Relaxed surfaces of Cs3Hf12N16 (R32)

Miller indices refer to the conventional cell with roughly a = 6.5 Å, c = 36.9 Å. A slab's termination, or an adsorbate's site, needn't be the most stable one. Unless it was free, the lattice is the bulk crystal's, which may come from another functional.

A (0001) slab (6 Cs, 24 Hf and 32 N atoms), relaxed in r2SCAN+rVV10 with the first 24 atoms held:
62
Lattice="6.4653 0 0 0 11.1983 0 0 0 28.9688" pbc="T T F"
N 0 0 13.215
N 3.232 0.005 13.216
N 1.621 2.798 13.216
N 4.845 2.796 13.216
N 3.233 5.599 13.215
N 6.465 5.604 13.216
N 1.612 8.396 13.216
N 4.854 8.397 13.216
Hf 0.001 1.866 14.484
Hf 3.233 1.866 14.484
Hf 1.616 4.667 14.484
Hf 4.848 4.665 14.484
Hf 0 7.466 14.484
Hf 3.234 7.466 14.484
Hf 1.616 10.264 14.484
Hf 4.848 10.266 14.484
N 1.621 0.935 15.752
N 4.845 0.936 15.752
N 0 3.733 15.754
N 3.232 3.728 15.752
N 1.612 6.535 15.752
N 4.854 6.534 15.752
N 3.233 9.332 15.754
N 6.465 9.327 15.752
Cs 3.563 0.222 8.394
Cs 6.425 3.778 8.378
Cs 1.544 8.024 8.398
N 3.239 1.845 10.799
N 6.462 1.886 10.83
N 1.592 4.659 10.827
N 4.872 4.652 10.823
N 0.019 7.471 10.813
N 3.208 7.471 10.822
N 1.634 10.253 10.774
N 4.838 10.281 10.827
Hf 3.231 3.727 11.641
Hf 4.847 6.532 11.641
Hf 1.611 0.931 11.675
Hf 4.862 0.944 11.732
Hf 1.614 6.512 11.728
Hf 3.237 9.329 11.719
Hf 6.462 9.342 11.677
Hf 0.001 3.729 11.79
Hf 0.001 0.004 17.179
Hf 4.862 2.788 17.236
Hf 3.237 5.602 17.249
Hf 1.614 8.419 17.241
Hf 3.231 0.006 17.328
Hf 1.611 2.802 17.293
Hf 6.462 5.589 17.291
Hf 4.847 8.399 17.328
N 6.462 1.846 18.139
N 4.838 4.65 18.142
N 3.208 7.46 18.147
N 1.592 10.272 18.142
N 4.872 10.279 18.146
N 3.239 1.888 18.17
N 1.634 4.678 18.195
N 0.019 7.46 18.156
Cs 3.563 3.511 20.575
Cs 1.544 6.907 20.571
Cs 6.425 11.153 20.59
